Relaxed structures: Ibam SiSe2(010) on Cmcm Sr3Sn2O7(100)

1 cell of SiSe2(010) on 1 of Sr3Sn2O7(100), with [001] along [001]; the film is strained by −2.4% and −3.6% in the plane and +5.2% along its normal. The learned potential PET-MAD placed the film on the substrate, for up to three pairs of terminations. DFT then relaxed up to 6 Å on each side of the interface, with the rest of the substrate held and the rest of the film rigid, and the same atoms of each slab alone.

The interface (28 O, 16 Se, 8 Si, 8 Sn and 12 Sr atoms), relaxed in r2SCAN+rVV10:
72
Lattice="5.7091 0 0 0 5.7909 0 0 0 51.84" pbc="T T F"
O 1.438 1.78 6.522
O 4.27 4.007 6.522
Sr 4.271 1.554 6.742
Sr 1.43 4.234 6.744
O 5.701 0.005 8.266
O 2.845 5.782 8.28
Sn 1.426 1.437 8.52
Sn 4.282 4.35 8.521
O 0.005 2.9 8.831
O 2.86 2.887 8.838
O 1.421 1.052 10.54
Sr 1.431 4.325 10.549
O 4.282 4.738 10.54
Sr 4.281 1.466 10.551
O 0 2.896 12.261
O 2.854 2.896 12.261
Sn 1.427 1.442 12.556
Sn 4.282 4.349 12.556
O 0 0 12.799
O 2.854 0 12.799
Sr 4.282 1.51 14.371
Sr 1.427 4.281 14.371
O 1.427 1.758 14.583
O 4.282 4.033 14.583
O 4.282 1.137 16.755
O 1.427 4.654 16.755
Sr 1.427 1.386 16.966
Sr 4.282 4.405 16.966
O 0 2.896 18.539
O 2.854 2.896 18.539
Sn 4.282 1.453 18.781
Sn 1.427 4.338 18.781
O 0 0 19.077
O 2.854 0 19.077
Sr 1.36 1.443 20.783
O 4.347 1.828 20.802
O 1.492 3.963 20.802
Sr 4.214 4.348 20.783
O 2.667 0.22 22.531
O 5.521 5.571 22.531
Sn 4.325 1.451 22.823
Sn 1.471 4.341 22.823
O 0.268 2.66 23.047
O 3.122 3.132 23.048
Sr 1.658 1.363 24.648
Sr 4.512 4.429 24.647
O 4.189 1.105 24.822
O 1.335 4.687 24.822
Se 5.585 1.663 27.526
Se 2.73 4.112 27.525
Si 1.319 2.856 28.815
Si 4.175 2.921 28.814
Se 2.776 1.608 30.045
Se 5.63 4.17 30.045
Se 5.604 1.236 32.567
Se 2.752 4.539 32.562
Si 1.324 5.783 33.821
Si 4.18 5.778 33.824
Se 2.752 1.231 35.081
Se 5.608 4.538 35.081
Se 5.607 1.644 37.636
Se 2.749 4.132 37.641
Si 1.325 2.883 38.897
Si 4.179 2.888 38.895
Se 2.754 1.643 40.155
Se 5.606 4.127 40.154
Se 5.597 1.252 42.755
Se 2.748 4.524 42.756
Si 1.317 5.785 43.994
Si 4.171 5.784 44
Se 2.742 1.243 45.247
Se 5.6 4.538 45.248

The strained slab of Ibam SiSe2(010) alone (16 Se and 8 Si atoms), relaxed in r2SCAN+rVV10:
24
Lattice="5.7091 0 0 0 5.7909 0 0 0 32" pbc="T T F"
Se 5.571 1.647 7.111
Se 2.713 4.145 7.113
Si 1.288 2.895 8.363
Si 4.141 2.895 8.361
Se 2.716 1.633 9.601
Se 5.569 4.152 9.606
Se 5.573 1.238 12.209
Se 2.721 4.541 12.204
Si 1.293 5.784 13.463
Si 4.149 5.78 13.465
Se 2.721 1.232 14.722
Se 5.577 4.539 14.723
Se 5.576 1.645 17.277
Se 2.718 4.133 17.282
Si 1.294 2.884 18.539
Si 4.148 2.889 18.536
Se 2.723 1.644 19.796
Se 5.575 4.128 19.796
Se 5.566 1.253 22.396
Se 2.717 4.525 22.397
Si 1.286 5.786 23.635
Si 4.141 5.786 23.642
Se 2.711 1.244 24.889
Se 5.569 4.539 24.889
